Relaxed surfaces of GeSi7 (P1)

Miller indices refer to the conventional cell with roughly a = 6.7 Å, b = 10.2 Å, c = 10.2 Å, alpha = 81.8°, beta = 83.7°, gamma = 70.9°. A slab's termination, or an adsorbate's site, needn't be the most stable one. Unless it was free, the lattice is the bulk crystal's, which may come from another functional.

A (012) slab (12 Ge and 84 Si atoms), relaxed in r2SCAN with the first 36 atoms held:
96
Lattice="6.6978 0 0 -1.1177 20.7939 0 0 0 27.7547" pbc="T T F"
Si 2.241 17.035 11.337
Si 5.61 20.069 11.41
Ge 3.349 8.449 11.647
Si -0.008 11.497 11.722
Ge 3.349 20.68 11.938
Si 1.119 2.939 12.01
Si 4.475 12.1 12.264
Ge 1.108 15.161 12.317
Si 5.592 3.541 12.533
Si 2.221 6.567 12.618
Si 5.541 15.765 12.828
Si 2.223 18.792 12.901
Si 0.002 7.192 13.117
Si 3.345 10.268 13.215
Si 0 19.388 13.382
Si 4.464 1.708 13.494
Si 1.115 10.86 13.702
Si 4.466 13.899 13.788
Si 2.24 2.308 13.986
Si 5.584 5.341 14.064
Si 2.245 14.483 14.318
Si 5.557 17.566 14.34
Si 3.357 5.927 14.583
Si -0.009 9.004 14.627
Ge 1.117 0.414 14.945
Si 3.341 18.154 14.879
Si 4.47 9.593 15.172
Si 1.113 12.64 15.258
Si 5.549 1.003 15.455
Si 2.231 4.084 15.536
Si 5.582 13.242 15.763
Si 2.263 16.286 15.829
Si 0.01 4.691 16.034
Si 3.378 7.725 16.107
Ge 0 16.899 16.345
Si 3.34 19.947 16.42
Ge -0.494 20.205 7.121
Ge 0.723 12.028 7.29
Ge 4.353 6.093 7.408
Si 3.698 16.24 7.478
Si 1.162 3.556 7.574
Si 3.389 3.839 7.739
Si 4.177 18.636 7.95
Si 1.601 15.881 8.272
Si 0.148 1.563 8.414
Si 1.925 19.599 8.356
Si 5.561 10.939 8.457
Si 3.124 11.064 8.55
Si 2.512 7.004 8.576
Si 0.193 14.008 8.706
Si 4.629 2.287 8.944
Si 0.974 5.354 9.067
Si 4.614 14.762 9.144
Si 0.984 17.772 9.438
Si 5.484 5.991 9.592
Si 2.219 9.116 9.596
Si 3.348 0.547 9.906
Si 5.445 18.281 9.934
Si -0.054 9.67 10.14
Ge 3.435 12.842 10.192
Si 1.152 1.138 10.49
Si 4.466 4.118 10.551
Si 1.13 13.353 10.762
Si 4.462 16.389 10.866
Si 2.234 4.787 11.051
Si 5.584 7.798 11.102
Ge 1.146 8.399 16.678
Si 4.482 11.394 16.727
Ge 5.517 2.807 16.997
Si 1.121 20.571 16.966
Si 2.257 12.076 17.22
Si 5.551 15.025 17.28
Si 3.235 3.36 17.583
Si 0.039 6.495 17.635
Si 3.372 15.691 17.854
Si 0.09 18.658 17.916
Si 4.46 7.051 18.122
Si 1.222 10.25 18.235
Si 4.561 19.26 18.328
Si 2.089 1.474 18.629
Si 5.739 10.919 18.727
Si 2.138 13.918 18.803
Si 6.51 2.216 19.121
Si 3.583 5.087 19.174
Si 1.105 5.221 19.306
Ge 4.231 9.18 19.259
Si -0.087 14.613 19.326
Si 5.115 0.342 19.545
Si 3.725 17.408 19.461
Si -0.434 16.982 19.949
Si 1.494 18.422 19.92
Si 3.409 12.381 20.01
Si 5.961 4.201 20.317
Si 2.419 10.226 20.291
Si 3.008 0.065 20.373
Si 5.644 12.646 20.362

A (110) slab (8 Ge and 56 Si atoms), relaxed in r2SCAN with the first 23 atoms held:
64
Lattice="10.231 0 0 -0.7315 10.2053 0 0 0 26.4965" pbc="T T F"
Si 9.502 2.88 10.96
Si 6.571 6.327 11.262
Si 2.197 7.485 11.36
Si 0.003 0.738 11.643
Ge 5.841 1.882 11.754
Si 2.946 5.35 12.026
Si 8.768 6.471 12.108
Si 5.844 9.914 12.446
Si 2.186 0.88 12.538
Si 9.472 4.34 12.808
Si 5.117 5.505 12.931
Si 2.206 8.948 13.216
Si 8.032 10.108 13.281
Si 5.835 3.373 13.636
Ge 1.461 4.503 13.71
Ge 8.776 7.951 13.996
Si 4.387 9.105 14.113
Si 2.207 2.328 14.399
Si 8.023 3.543 14.483
Si 5.107 6.959 14.791
Si 0.764 8.123 14.891
Ge 8.767 1.369 15.176
Si 4.384 2.511 15.282
Ge 0.06 1.838 7.357
Ge 7.753 6.487 7.619
Si 3.646 6.812 7.78
Si 1.429 7.507 7.791
Si 7.775 1.205 8.144
Si 5.473 1.947 8.096
Si 0.895 9.948 8.154
Si -0.203 5.959 8.525
Si 4.499 4.46 8.592
Ge 7.427 8.991 8.817
Si 3.821 0.316 8.997
Si 0.608 3.666 9.134
Si 6.657 4.998 9.338
Si 3.732 8.286 9.677
Si -0.655 9.416 9.865
Si 7.297 2.764 10.015
Si 2.827 3.837 10.141
Si 0.027 7.276 10.507
Si 5.895 8.46 10.6
Si 3.593 1.72 10.883
Si 1.578 5.998 15.656
Si 7.294 7.083 15.682
Si 4.999 0.377 15.939
Si 0.717 1.615 16.049
Si 8.096 4.976 16.421
Si 3.824 6.063 16.56
Si 0.583 9.61 16.699
Si 7.151 0.455 16.812
Si 4.59 3.902 17.163
Si 0.078 5.274 17.346
Si 6.936 8.5 17.53
Si 3.359 0.217 17.647
Si 0.68 2.937 18.035
Si 2.977 2.53 18.113
Si 7.814 2.109 18.271
Ge 6.73 4.274 18.347
Si 4.823 7.26 18.398
Si 9.119 9.222 18.425
Si 0.522 7.483 18.507
Si 2.77 8.298 18.567
Si 9.673 1.343 19.399

A (10-1) slab (8 Ge and 56 Si atoms), relaxed in r2SCAN with the first 24 atoms held:
64
Lattice="10.2311 0 0 3.6544 12.2937 0 0 0 24.0323" pbc="T T F"
Si 8.039 1.295 10.174
Si 7.308 5.731 10.268
Si 11.689 6.87 10.513
Ge 10.963 11.339 10.577
Si 1.456 0.173 10.825
Si 10.945 4.666 10.893
Si 5.121 5.778 11.161
Si 4.363 10.265 11.227
Si 4.411 3.565 11.545
Si 8.741 11.367 11.461
Si 8.77 4.696 11.805
Si 8.068 9.155 11.881
Si 8.04 2.486 12.208
Si 12.431 10.28 12.151
Ge 2.191 3.606 12.458
Si 11.696 8.073 12.544
Ge 5.849 9.205 12.786
Si 1.448 1.358 12.86
Si 5.858 2.546 13.097
Si 5.11 6.962 13.202
Si 9.509 8.128 13.438
Ge 5.107 0.304 13.518
Si 9.493 1.413 13.724
Si 8.77 5.917 13.828
Ge 0.92 0.077 7.033
Si 10.808 6.406 7.168
Ge 3.019 5.841 7.408
Si 9.471 12.13 7.634
Si 7.067 11.51 7.811
Si 9.424 4.79 7.966
Si 13.372 10.683 8.03
Si 7.109 4.517 8.098
Si 10.985 10.362 8.388
Si 2.858 3.778 8.458
Si 6.495 2.078 8.573
Ge 6.652 9.335 8.663
Si 10.357 7.99 8.844
Si 10.889 3.267 8.888
Si 10.222 1.035 9.241
Si 4.341 9.025 9.207
Si 4.374 2.353 9.54
Si 3.623 6.774 9.592
Si 8.171 7.924 9.815
Si 3.624 0.153 9.973
Si 2.923 6.959 14.012
Si 12.328 11.508 14.219
Si 2.875 0.37 14.465
Si 2.256 4.762 14.531
Si 6.561 6.064 14.784
Si 5.863 10.444 14.896
Si 5.82 3.854 15.131
Si 10.132 11.448 15.19
Si 10.345 5.133 15.42
Si 3.598 10.163 15.384
Si 9.505 9.095 15.584
Si 3.998 1.713 16.008
Ge 9.755 2.616 16.008
Si 7.108 8.78 15.976
Si 7.36 2.411 16.092
Si 3.257 7.992 16.125
Si 3.732 3.962 16.214
Si 11.087 7.346 16.28
Si 5.662 7.136 16.796
Si 5.992 0.751 16.871
